Relaxed surfaces of SrLaMnAlO6 (F-43m)

Miller indices refer to the conventional cell with roughly a = 7.6 Å. A slab's termination, or an adsorbate's site, needn't be the most stable one. Unless it was free, the lattice is the bulk crystal's, which may come from another functional.

A (211) slab (8 Al, 8 La, 8 Mn, 48 O and 8 Sr atoms), relaxed in r2SCAN+rVV10 with the first 24 atoms held:
80
Lattice="5.3482 0 0 0 13.1003 0 0 0 27.9935" pbc="T T F"
O 1.339 1.09 12.454
O 4.009 1.09 12.454
O 1.335 7.644 12.452
O 4.013 7.644 12.452
Mn 2.674 0 13.225
O 0 3.277 13.227
Sr 2.674 3.275 13.225
Al 2.674 6.55 13.225
O 0 9.824 13.222
La 2.674 9.825 13.225
O 1.335 5.457 13.998
O 4.013 5.457 13.998
O 1.339 12.01 13.996
O 4.009 12.01 13.996
La 0 1.092 14.769
O 2.674 1.09 14.766
Mn 0 4.367 14.769
Sr 0 7.642 14.769
O 2.674 7.644 14.771
Al 0 10.917 14.769
O 1.335 3.277 15.539
O 4.013 3.277 15.539
O 1.339 9.824 15.542
O 4.009 9.824 15.542
O 5.339 1.004 7.466
O 5.345 7.625 7.556
La 0.155 9.601 8.524
Sr 5.343 3.242 8.563
O 2.477 9.622 8.668
Mn 0.001 13.02 8.705
O 2.688 3.007 8.769
Al 0.009 6.456 8.787
O 4.038 11.925 9.239
O 1.321 5.39 9.266
O 4.031 5.414 9.286
O 1.392 12.072 9.315
Mn 2.677 4.311 10.049
Al 2.688 10.827 10.006
O 5.308 1.177 10.085
La 2.67 1.114 10.227
O 0.037 7.631 10.16
Sr 2.702 7.609 10.154
O 1.335 3.288 10.939
O 4.02 9.805 10.907
O 4.024 3.318 10.953
O 1.319 9.856 10.979
Al 5.344 2.209 11.69
La 0.007 5.426 11.725
O 2.66 5.485 11.655
Mn 0.006 8.748 11.705
Sr 0.002 11.957 11.689
O 2.701 12.024 11.661
Al 2.674 2.182 16.27
O 5.348 5.434 16.345
La 2.674 5.561 16.287
Mn 2.674 8.719 16.302
O 0.002 12.024 16.317
Sr 2.675 12.013 16.272
O 1.359 7.607 17.021
O 3.989 7.608 17.021
O 1.354 1.097 17.084
O 3.996 1.094 17.08
Sr 0.001 3.314 17.811
La 5.348 9.77 17.845
Mn 0.001 0.049 17.937
O 2.676 3.224 17.898
O 2.673 9.804 17.859
Al 0 6.644 17.996
O 1.35 5.504 18.718
O 3.999 5.505 18.719
O 1.356 12.072 18.725
O 3.996 12.067 18.722
O 0.001 7.975 19.223
Al 2.675 10.995 19.23
La 2.678 1.125 19.275
O 5.342 1.254 19.297
Mn 2.674 4.442 19.272
Sr 2.674 7.851 19.657
O 2.672 3.25 20.454
O 2.677 9.973 20.54

A (110) slab (4 Al, 4 La, 4 Mn, 24 O and 4 Sr atoms), relaxed in r2SCAN+rVV10 with the first 16 atoms held:
40
Lattice="5.3482 0 0 0 7.5635 0 0 0 26.3405" pbc="T T F"
Mn 0 0 11.833
O 0 1.888 11.833
La 2.674 1.891 11.833
Al 0 3.782 11.833
O 0 5.676 11.833
Sr 2.674 5.673 11.833
O 1.335 0 13.168
O 4.013 0 13.168
O 1.339 3.782 13.172
O 4.009 3.782 13.172
Al 2.674 0 14.507
Sr 0 1.891 14.507
O 2.674 1.894 14.507
Mn 2.674 3.782 14.507
La 0 5.673 14.507
O 2.674 5.67 14.507
O 4.269 3.841 8.087
O 1.091 7.433 8.106
Sr 0.041 1.866 9.054
O 2.708 1.882 9.103
La 0.059 5.707 9.12
O 2.733 5.665 9.115
Al 2.485 0.005 9.218
Mn 2.914 3.777 9.191
O 1.23 3.788 10.327
O 4.093 7.562 10.32
O 1.437 0.029 10.677
O 3.877 3.74 10.671
O 1.238 3.811 15.663
O 4.145 7.521 15.669
O 1.444 0.006 16.013
O 3.929 3.78 16.021
Al 0.189 3.786 17.122
Mn 5.108 7.559 17.149
La 2.615 1.924 17.22
O 5.289 1.884 17.226
O 5.315 5.664 17.238
Sr 2.633 5.648 17.287
O 1.583 3.651 18.234
O 3.753 0.059 18.254

A (310) slab (10 Al, 10 La, 10 Mn, 60 O and 10 Sr atoms), relaxed in r2SCAN+rVV10 with the first 36 atoms held:
100
Lattice="7.5635 0 0 0 11.9589 0 0 0 27.5971" pbc="T T F"
La 1.891 0 12.005
Sr 5.673 0 12.005
Al 0 5.979 12.005
O 1.894 5.979 12.005
Mn 3.782 5.979 12.005
O 5.67 5.979 12.005
O 0 1.795 12.6
O 3.782 1.793 12.605
O 0 7.776 12.604
O 3.782 7.771 12.602
Sr 1.891 3.588 13.201
La 5.673 3.588 13.201
Mn 0 9.567 13.201
O 1.888 9.567 13.201
Al 3.782 9.567 13.201
O 5.676 9.567 13.201
O 0 5.381 13.801
O 3.782 5.382 13.796
O 0 11.358 13.798
O 3.782 11.364 13.799
Al 0 1.196 14.396
O 1.894 1.196 14.396
Mn 3.782 1.196 14.396
O 5.67 1.196 14.396
La 1.891 7.175 14.396
Sr 5.673 7.175 14.396
O 0 2.992 14.995
O 3.782 2.987 14.994
O 0 8.97 14.992
O 3.782 8.968 14.997
Mn 0 4.784 15.592
O 1.888 4.784 15.592
Al 3.782 4.784 15.592
O 5.676 4.784 15.592
Sr 1.891 10.763 15.592
La 5.673 10.763 15.592
O 3.851 11.719 7.911
O 0.034 5.465 7.956
O 2.059 6.992 8.325
O 5.566 7.088 8.369
Sr 1.963 1.216 8.541
Mn 7.521 7.113 8.476
La 5.511 1.214 8.646
Al 3.783 7.399 8.613
O 0.012 2.909 8.975
O 3.774 3 8.96
O 7.512 8.968 9.046
O 3.825 9.048 9.093
La 1.79 4.797 9.544
Sr 5.7 4.769 9.54
Mn 3.769 10.826 9.498
O 1.851 10.9 9.604
O 5.719 10.904 9.578
Al 0.013 10.643 9.707
O 7.548 0.583 10.053
O 3.785 6.494 10.181
O 0.015 6.65 10.21
O 3.776 0.641 10.282
Mn 0.005 2.393 10.746
O 1.873 2.383 10.796
O 5.675 2.397 10.795
Al 3.753 2.456 10.808
Sr 1.896 8.43 10.77
La 5.663 8.458 10.782
O 0.005 4.209 11.32
O 3.791 4.189 11.438
O 3.787 10.186 11.404
O 7.561 10.182 11.44
O 0.005 0.577 16.193
O 3.779 0.581 16.158
O 0.009 6.574 16.159
O 3.786 6.554 16.277
La 1.881 2.305 16.815
Sr 5.678 2.333 16.827
Al 7.535 8.307 16.789
O 1.893 8.366 16.801
O 5.655 8.38 16.801
Mn 3.787 8.369 16.851
O 7.558 10.122 17.315
O 3.797 4.112 17.387
O 0.004 4.268 17.416
O 3.766 10.18 17.544
Al 3.795 0.12 17.89
O 1.937 11.819 18.019
O 5.633 11.822 17.993
Sr 1.918 5.993 18.057
La 5.572 5.966 18.053
Mn 7.55 11.895 18.099
O 0.043 1.715 18.504
O 3.731 1.795 18.551
O 7.556 7.763 18.636
O 3.794 7.854 18.622
Al 0.001 3.364 18.984
La 1.729 9.549 18.951
Mn 3.739 3.649 19.121
Sr 5.745 9.546 19.056
O 1.785 3.675 19.228
O 5.842 3.772 19.273
O 3.816 5.297 19.641
O 0.07 11.003 19.686

A (100) slab (4 Al, 4 La, 4 Mn, 24 O and 4 Sr atoms), relaxed in r2SCAN+rVV10 with the first 20 atoms held:
40
Lattice="5.3482 0 0 0 5.3482 0 0 0 28.879" pbc="T T F"
O 0 0 11.602
Sr 2.674 0 11.605
La 0 2.674 11.605
O 2.674 2.674 11.608
Al 0 0 13.496
O 1.339 1.339 13.496
O 4.009 1.339 13.496
Mn 2.674 2.674 13.496
O 1.339 4.009 13.496
O 4.009 4.009 13.496
O 0 0 15.389
La 2.674 0 15.386
Sr 0 2.674 15.386
O 2.674 2.674 15.383
Mn 0 0 17.277
O 1.335 1.335 17.277
O 4.013 1.335 17.277
Al 2.674 2.674 17.277
O 1.335 4.013 17.277
O 4.013 4.013 17.277
O 0 0 7.746
O 2.674 2.674 7.706
Sr 0 2.674 7.9
La 2.674 0 8.026
Mn 0 0 9.692
O 1.357 1.342 9.66
O 3.992 1.342 9.66
Al 2.674 2.674 9.681
O 1.357 4.006 9.66
O 3.992 4.006 9.66
O 0 0 19.132
O 2.674 2.674 19.188
Sr 2.674 0 19.255
La 0 2.674 19.296
Al 0 0 20.974
O 1.318 1.358 21.037
O 4.03 1.358 21.037
Mn 2.674 2.674 20.986
O 1.318 3.99 21.037
O 4.03 3.99 21.037
